Relaxed crystal structures

Pd6SiAs (Pmc21), relaxed in r2SCAN:
{"group": "Pmc2_1", "cell": {"a": 7.583, "b": 5.278, "c": 6.041}, "sites": [["Si", "2a", 0, 0.214, 0.89], ["As", "2b", 0.5, 0.2809, 0.1148], ["Pd", "2a", 0, 0.6438, 0.0167], ["Pd", "2b", 0.5, 0.8435, 0.999], ["Pd", "4c", 0.1892, 0.08, 0.1797], ["Pd", "4c", 0.2974, 0.4156, 0.8269]]}

Pd6SiAs (Pmc21), relaxed in MS2:
{"group": "Pmc2_1", "cell": {"a": 7.552, "b": 5.232, "c": 5.972}, "sites": [["Si", "2a", 0, 0.2115, 0.89], ["As", "2b", 0.5, 0.2832, 0.1108], ["Pd", "2a", 0, 0.6454, 0.0141], ["Pd", "2b", 0.5, 0.8436, 0.9965], ["Pd", "4c", 0.1918, 0.0805, 0.1806], ["Pd", "4c", 0.2974, 0.4167, 0.8227]]}

Pd6SiSb (Pmc21), relaxed in r2SCAN:
{"group": "Pmc2_1", "cell": {"a": 7.98, "b": 5.409, "c": 5.879}, "sites": [["Si", "2a", 0, 0.2232, 0.89], ["Sb", "2b", 0.5, 0.262, 0.0815], ["Pd", "2a", 0, 0.6583, 0.0015], ["Pd", "2b", 0.5, 0.7906, 1.0171], ["Pd", "4c", 0.1867, 0.0675, 0.1695], ["Pd", "4c", 0.2706, 0.4296, 0.812]]}

NaZrPd6 (P4/mmm), relaxed in r2SCAN:
{"group": "P4/mmm", "cell": {"a": 5.711, "c": 3.906}, "sites": [["Zr", "1a", 0, 0, 0], ["Pd", "2f", 0, 0.5, 0], ["Pd", "4k", 0.2457, 0.2457, 0.5], ["Na", "1c", 0.5, 0.5, 0]]}

NaThPd6 (P4/mmm), relaxed in r2SCAN:
{"group": "P4/mmm", "cell": {"a": 5.789, "c": 4.091}, "sites": [["Th", "1a", 0, 0, 0], ["Pd", "2f", 0, 0.5, 0], ["Pd", "4k", 0.2535, 0.2535, 0.5], ["Na", "1c", 0.5, 0.5, 0]]}

NaHfPd6 (P4/mmm), relaxed in r2SCAN:
{"group": "P4/mmm", "cell": {"a": 5.715, "c": 3.881}, "sites": [["Hf", "1a", 0, 0, 0], ["Pd", "2f", 0, 0.5, 0], ["Pd", "4k", 0.2436, 0.2436, 0.5], ["Na", "1c", 0.5, 0.5, 0]]}

NaZrPd6 (I4/mmm), relaxed in r2SCAN:
{"group": "I4/mmm", "cell": {"a": 5.674, "c": 15.771}, "sites": [["Zr", "4e", 0, 0, 0.1231], ["Na", "4e", 0, 0, 0.3745], ["Pd", "8g", 0, 0.5, 0.1249], ["Pd", "8h", 0.2459, 0.2459, 0], ["Pd", "8f", 0.25, 0.25, 0.25]]}

NaPaPd6 (P4/mmm), relaxed in r2SCAN:
{"group": "P4/mmm", "cell": {"a": 5.734, "c": 4.03}, "sites": [["Pa", "1a", 0, 0, 0], ["Pd", "2f", 0, 0.5, 0], ["Pd", "4k", 0.2467, 0.2467, 0.5], ["Na", "1c", 0.5, 0.5, 0]]}

NaTaPd6 (P4/mmm), relaxed in r2SCAN:
{"group": "P4/mmm", "cell": {"a": 5.674, "c": 3.837}, "sites": [["Ta", "1a", 0, 0, 0], ["Pd", "2f", 0, 0.5, 0], ["Pd", "4k", 0.2399, 0.2399, 0.5], ["Na", "1c", 0.5, 0.5, 0]]}

NaScPd6 (P4/mmm), relaxed in r2SCAN:
{"group": "P4/mmm", "cell": {"a": 5.688, "c": 3.895}, "sites": [["Sc", "1a", 0, 0, 0], ["Pd", "2f", 0, 0.5, 0], ["Pd", "4k", 0.2456, 0.2456, 0.5], ["Na", "1c", 0.5, 0.5, 0]]}

NaTaPd6 (Pmmn), relaxed in r2SCAN:
{"group": "Pmmn", "origin": 2, "cell": {"a": 3.948, "b": 7.885, "c": 8.004}, "sites": [["Ta", "2a", 0.25, 0.25, 0.1277], ["Na", "2a", 0.25, 0.25, 0.6251], ["Pd", "2b", 0.25, 0.75, 0.638], ["Pd", "2b", 0.25, 0.75, 0.1171], ["Pd", "4e", 0.25, 0.997, 0.8804], ["Pd", "4e", 0.25, 0.0061, 0.3684]]}

NaTaPd6 (P4/mmm), relaxed in r2SCAN:
{"group": "P4/mmm", "cell": {"a": 3.94, "c": 16.016}, "sites": [["Ta", "2g", 0, 0, 0.1287], ["Na", "2g", 0, 0, 0.3744], ["Pd", "2h", 0.5, 0.5, 0.1191], ["Pd", "2h", 0.5, 0.5, 0.3681], ["Pd", "2f", 0, 0.5, 0], ["Pd", "4i", 0, 0.5, 0.2395], ["Pd", "2e", 0, 0.5, 0.5]]}

NaTaPd5 (P4/mmm), relaxed in r2SCAN:
{"group": "P4/mmm", "cell": {"a": 3.918, "c": 8.486}, "sites": [["Na", "1a", 0, 0, 0], ["Ta", "1b", 0, 0, 0.5], ["Pd", "1d", 0.5, 0.5, 0.5], ["Pd", "4i", 0, 0.5, 0.2785]]}
